Relaxed structures: Pm-3m LaSn3(111) on Pm-3m MgPd(111)

3 cells of LaSn3(111) on 7 of MgPd(111), with [1-21] along [2-31]; the film is strained by +0.4% and +0.4% in the plane and −0.1% along its normal. The learned potential PET-MAD placed the film on the substrate, for up to three pairs of terminations. DFT then relaxed up to 6 Å on each side of the interface, with the rest of the substrate held and the rest of the film rigid, and the same atoms of each slab alone.

The interface (15 La, 49 Mg, 49 Pd and 45 Sn atoms), relaxed in r2SCAN+rVV10:
158
Lattice="-2.2219 11.5452 0 -8.8875 -7.6968 0 0 0 38.4" pbc="T T F"
Mg -8.883 -5.128 6.865
Mg -6.661 -1.279 6.865
Mg -2.218 -1.28 6.865
Mg -8.883 2.569 6.865
Mg -4.44 2.569 6.865
Mg -6.661 6.417 6.865
Mg -2.218 6.417 6.865
Pd -8.885 -2.563 7.9
Pd -4.441 -2.563 7.9
Pd -6.663 1.285 7.9
Pd -2.219 1.285 7.9
Pd -8.885 5.133 7.9
Pd -4.441 5.133 7.9
Pd -2.219 8.982 7.9
Mg -8.884 -7.695 8.64
Mg -6.662 -3.847 8.64
Mg -8.884 0.002 8.64
Mg -4.44 0.002 8.64
Mg -6.662 3.85 8.64
Mg -2.218 3.85 8.64
Mg -4.44 7.699 8.64
Pd -8.885 -5.131 9.591
Pd -6.663 -1.282 9.591
Pd -2.219 -1.282 9.591
Pd -8.885 2.566 9.591
Pd -4.441 2.566 9.591
Pd -6.663 6.415 9.591
Pd -2.219 6.415 9.591
Mg -8.886 -2.566 10.519
Mg -4.442 -2.566 10.519
Mg -6.664 1.283 10.519
Mg -2.22 1.282 10.519
Mg -8.886 5.131 10.519
Mg -4.442 5.131 10.519
Mg -2.22 8.979 10.519
Pd -8.886 -7.697 11.392
Pd -6.665 -3.848 11.392
Pd -8.886 0 11.392
Pd -4.443 0 11.392
Pd -6.665 3.848 11.392
Pd -2.221 3.848 11.392
Pd -4.443 7.697 11.392
Mg -8.887 -5.131 12.289
Mg -6.666 -1.283 12.289
Mg -2.222 -1.283 12.289
Mg -8.887 2.566 12.289
Mg -4.444 2.566 12.289
Mg -6.666 6.414 12.289
Mg -2.222 6.414 12.289
Pd -8.887 -2.566 13.196
Pd -4.444 -2.566 13.196
Pd -6.666 1.283 13.196
Pd -2.222 1.283 13.196
Pd -8.887 5.131 13.196
Pd -4.444 5.131 13.196
Pd -2.222 8.98 13.196
Mg -6.667 -3.852 14.114
Mg -8.892 0.008 14.114
Mg -4.439 0.006 14.114
Mg -0.001 0.002 14.121
Mg -2.225 3.845 14.113
Mg -6.672 3.855 14.114
Mg -4.437 7.701 14.114
Pd -8.893 -5.124 15.011
Pd -6.669 -1.277 15.048
Pd -2.225 -1.274 15.006
Pd -8.894 2.574 15.006
Pd -4.446 2.583 14.983
Pd -6.658 6.416 14.986
Pd -2.235 6.415 14.982
Mg -8.871 -2.557 15.861
Mg -4.457 -2.543 15.853
Mg -6.679 1.275 15.854
Mg -2.221 1.289 15.923
Mg -8.897 5.133 15.92
Mg -4.448 5.138 15.937
Mg -2.228 8.996 15.922
Pd -6.637 -3.818 16.828
Pd -8.887 -0.033 16.826
Pd -4.49 0.015 16.831
Pd -0.005 0.011 16.819
Pd -6.678 3.798 16.845
Pd -2.169 3.876 16.849
Pd -4.496 7.743 16.843
Mg -8.776 -5.027 17.75
Mg -2.351 -1.212 17.735
Mg -8.879 2.432 17.733
Mg -4.327 2.592 17.672
Mg -6.713 6.31 17.672
Mg -2.311 6.522 17.669
Mg -6.674 -1.28 17.938
Pd -4.464 -2.726 18.443
Pd -6.501 1.358 18.448
Pd -9.045 -2.427 18.459
Pd -2.013 1.327 18.629
Pd -8.982 4.952 18.622
Pd -2.355 9.157 18.63
Pd -4.45 5.138 18.659
Sn -6.527 3.74 19.711
Sn -2.22 4.049 19.724
Sn -4.622 7.612 19.722
Sn -8.985 -5.938 20.626
Sn -1.495 -0.96 20.596
Sn -9.559 3.052 20.586
Sn -7.919 -2.573 20.823
Sn -4.952 -1.748 20.826
Sn -7.13 0.423 20.82
La -3.936 1.385 20.831
La -7.925 6.556 20.828
La -1.44 7.428 20.822
La -7.415 2.587 23.422
La -0.735 3.802 23.428
La -5.144 8.972 23.417
Sn -1.848 9.541 23.443
Sn -5.15 0.052 23.549
Sn -1.922 0.682 23.455
Sn -4.087 3.245 23.488
Sn -9.551 5.152 23.456
Sn -6.259 5.765 23.494
Sn -2.988 6.354 23.469
Sn -6.241 -3.283 23.561
Sn -8.595 -0.657 23.55
Sn -7.773 -4.495 26.174
Sn -9.995 -1.93 26.174
La -6.662 -1.288 26.174
Sn -3.33 -0.647 26.174
Sn -8.884 1.277 26.174
Sn -5.551 1.919 26.174
Sn -2.219 2.56 26.174
La -11.106 3.843 26.174
Sn -7.773 4.484 26.174
La -4.441 5.126 26.174
Sn -6.662 7.691 26.174
Sn -3.33 8.333 26.174
La -10.359 0.001 28.84
La -3.693 1.283 28.84
La -8.137 6.415 28.84
Sn -9.233 -5.855 28.92
Sn -8.08 -2.518 28.922
Sn -4.886 -1.898 28.922
Sn -7.011 0.559 28.92
Sn -9.33 3.233 28.922
Sn -5.858 3.896 28.922
Sn -2.664 4.516 28.922
Sn -4.789 6.973 28.92
Sn -3.636 10.31 28.922
La -9.62 -3.851 31.458
La -7.398 2.563 31.458
La -5.176 8.976 31.458
Sn -6.322 -3.015 31.631
Sn -8.321 -0.712 31.634
Sn -5.32 -0.126 31.639
Sn -1.655 0.57 31.634
Sn -10.766 2.117 31.631
Sn -4.1 3.399 31.631
Sn -9.764 5.005 31.639
Sn -6.099 5.702 31.634
Sn -3.098 6.288 31.639

The strained slab of Pm-3m LaSn3(111) alone (15 La and 45 Sn atoms), relaxed in r2SCAN+rVV10:
60
Lattice="-2.2219 11.5452 0 -8.8875 -7.6968 0 0 0 24" pbc="T T F"
Sn -9.206 -5.979 6.485
Sn -7.982 -2.443 6.487
Sn -4.96 -1.878 6.496
Sn -6.984 0.435 6.486
Sn -9.404 3.254 6.495
Sn -5.759 3.971 6.487
Sn -2.738 4.537 6.495
Sn -4.762 6.85 6.485
Sn -3.538 10.384 6.486
La -10.347 -0.01 6.653
La -3.681 1.272 6.653
La -8.125 6.403 6.653
Sn -6.269 -3.155 9.228
Sn -8.476 -0.657 9.213
Sn -5.197 -0.061 9.228
Sn -1.811 0.626 9.213
Sn -10.713 1.976 9.228
Sn -4.048 3.259 9.228
Sn -9.641 5.07 9.228
Sn -6.255 5.757 9.213
Sn -2.975 6.353 9.228
La -9.589 -3.864 9.28
La -7.367 2.55 9.28
La -5.145 8.964 9.28
La -8.886 -7.697 11.997
Sn -7.775 -4.49 11.997
Sn -4.443 -3.849 11.997
Sn -9.997 -1.924 11.997
La -6.665 -1.283 11.997
Sn -3.332 -0.642 11.997
Sn -8.886 1.282 11.997
Sn -5.553 1.924 11.997
Sn -2.221 2.565 11.997
Sn -7.775 4.489 11.997
La -4.443 5.131 11.997
Sn -3.332 8.338 11.997
Sn -9.235 -5.849 14.743
La -5.917 -5.125 14.662
Sn -8.082 -2.513 14.745
Sn -4.888 -1.893 14.745
La -10.361 0.006 14.662
Sn -7.013 0.565 14.743
La -3.695 1.289 14.662
Sn -9.332 3.238 14.745
Sn -5.86 3.901 14.745
Sn -2.666 4.521 14.745
Sn -4.791 6.979 14.743
Sn -3.638 10.315 14.745
La -9.622 -3.846 17.281
La -7.4 2.568 17.281
La -5.178 8.982 17.281
Sn -6.324 -3.009 17.454
Sn -8.323 -0.707 17.457
Sn -5.322 -0.121 17.462
Sn -1.657 0.576 17.457
Sn -10.768 2.122 17.454
Sn -4.102 3.405 17.454
Sn -9.766 5.011 17.462
Sn -6.101 5.707 17.457
Sn -3.1 6.293 17.462

The interface (15 La, 49 Mg, 49 Pd and 45 Sn atoms), relaxed in r2SCAN+rVV10:
158
Lattice="-2.2219 11.5452 0 -8.8875 -7.6968 0 0 0 38.4" pbc="T T F"
Pd -8.885 -2.562 6.861
Pd -4.441 -2.562 6.861
Pd -6.663 1.286 6.861
Pd -2.219 1.286 6.861
Pd -8.885 5.135 6.861
Pd -4.441 5.135 6.861
Pd -2.219 8.983 6.861
Mg -8.884 -7.695 7.485
Mg -6.662 -3.846 7.485
Mg -8.884 0.002 7.485
Mg -4.441 0.002 7.485
Mg -6.662 3.851 7.485
Mg -2.219 3.851 7.485
Mg -4.441 7.699 7.485
Pd -8.884 -5.129 8.379
Pd -6.662 -1.281 8.379
Pd -2.219 -1.281 8.379
Pd -8.884 2.568 8.379
Pd -4.441 2.568 8.379
Pd -6.662 6.416 8.379
Pd -2.219 6.416 8.379
Mg -8.886 -2.566 9.366
Mg -4.443 -2.566 9.366
Mg -6.665 1.283 9.366
Mg -2.221 1.283 9.366
Mg -8.886 5.131 9.366
Mg -4.443 5.131 9.366
Mg -2.221 8.98 9.366
Pd -8.887 -7.696 10.254
Pd -6.665 -3.848 10.254
Pd -8.887 0 10.254
Pd -4.443 0.001 10.254
Pd -6.665 3.849 10.254
Pd -2.221 3.849 10.254
Pd -4.443 7.697 10.254
Mg -8.887 -5.132 11.117
Mg -6.665 -1.283 11.117
Mg -2.222 -1.283 11.117
Mg -8.887 2.565 11.117
Mg -4.443 2.565 11.117
Mg -6.665 6.413 11.117
Mg -2.222 6.413 11.117
Pd -8.887 -2.566 12.032
Pd -4.444 -2.566 12.032
Pd -6.666 1.283 12.032
Pd -2.222 1.283 12.032
Pd -8.887 5.131 12.032
Pd -4.444 5.131 12.032
Pd -2.222 8.98 12.032
Mg -6.666 -3.848 12.939
Mg -8.887 0 12.939
Mg -4.444 0 12.939
Mg 0 0 12.939
Mg -6.666 3.848 12.939
Mg -2.222 3.848 12.939
Mg -4.444 7.697 12.939
Pd -8.885 2.563 13.812
Pd -4.436 2.564 13.84
Pd -6.654 6.421 13.824
Pd -2.204 6.416 13.846
Pd -8.899 -5.126 13.858
Pd -6.68 -1.302 13.863
Pd -2.223 -1.261 13.86
Mg -4.443 -2.549 14.749
Mg -6.654 1.262 14.743
Mg -8.887 5.137 14.713
Mg -4.428 5.153 14.707
Mg -8.901 -2.589 14.847
Mg -2.247 1.289 14.838
Mg -2.222 8.991 14.75
Pd -8.888 -7.666 15.59
Pd -8.89 -0.018 15.591
Pd -6.652 3.853 15.565
Pd -6.659 -3.867 15.666
Pd -4.468 -0.02 15.711
Pd -2.257 3.847 15.68
Pd -4.422 7.755 15.658
Mg -8.868 2.549 16.509
Mg -6.654 6.467 16.546
Mg -8.912 -5.094 16.606
Mg -6.721 -1.359 16.636
Mg -4.468 2.525 16.57
Mg -2.223 6.404 16.589
Mg -2.216 -1.197 16.654
Pd -4.556 5.172 17.322
Pd -4.428 -2.516 17.44
Pd -6.7 1.192 17.434
Pd -8.823 5.155 17.356
Pd -2.213 9.037 17.442
Pd -2.175 1.359 17.713
Pd -9.01 -2.705 17.854
Mg -8.913 -0.066 18.178
Mg -6.689 3.795 18.165
Mg -10.969 3.903 18.168
Mg -4.4 7.654 18.328
Mg -6.584 -3.892 18.365
Mg -2.585 3.926 18.366
Mg -4.473 0.088 18.476
Sn -9.103 -4.814 19.893
Sn -4.181 -2.335 20.097
Sn -8.873 4.502 20.113
Sn -10.186 1.406 20.154
Sn -6.595 1.702 20.183
Sn -1.858 5.879 20.358
Sn -3.525 2.142 20.494
La -7.544 -1.446 20.843
La -5.258 5.022 20.829
La -1.305 -0.169 20.954
Sn -5.911 -4.408 21.2
Sn -3.894 8.055 21.18
La -8.405 2.428 23.32
Sn -8.418 -6.536 23.44
Sn -9.529 -0.767 23.416
Sn -5.075 2.982 23.424
La -1.78 3.682 23.362
La -3.975 -2.697 23.547
Sn -6.202 -0.13 23.48
Sn -2.968 0.527 23.512
Sn -7.405 -3.299 23.561
Sn -7.169 5.533 23.587
Sn -3.981 6.174 23.579
Sn -2.818 9.6 23.625
La -6.946 -5.279 26.203
Sn -9.168 -2.713 26.203
Sn -5.835 -2.072 26.203
Sn -2.502 -1.43 26.203
Sn -8.057 0.494 26.203
La -4.724 1.135 26.203
Sn -1.391 1.777 26.203
Sn -10.279 3.059 26.203
Sn -6.946 3.701 26.203
Sn -3.613 4.342 26.203
Sn -5.835 6.908 26.203
La -2.502 7.549 26.203
Sn -8.725 -4.67 28.948
La -7.694 -1.436 28.868
La -1.028 -0.153 28.868
Sn -6.503 1.744 28.948
La -5.472 4.978 28.868
Sn -4.281 8.158 28.948
Sn -5.527 -4.051 28.95
Sn -4.375 -0.71 28.951
Sn -9.97 1.08 28.95
Sn -3.305 2.363 28.95
Sn -8.818 4.421 28.951
Sn -2.153 5.704 28.951
La -3.986 -2.717 31.486
La -8.43 2.414 31.486
La -1.765 3.697 31.486
Sn -8.288 -6.441 31.667
Sn -7.279 -3.555 31.662
Sn -9.73 -0.731 31.66
Sn -6.066 -0.027 31.667
Sn -3.064 0.552 31.66
Sn -5.057 2.859 31.662
Sn -7.508 5.683 31.66
Sn -3.845 6.387 31.667
Sn -2.835 9.273 31.662
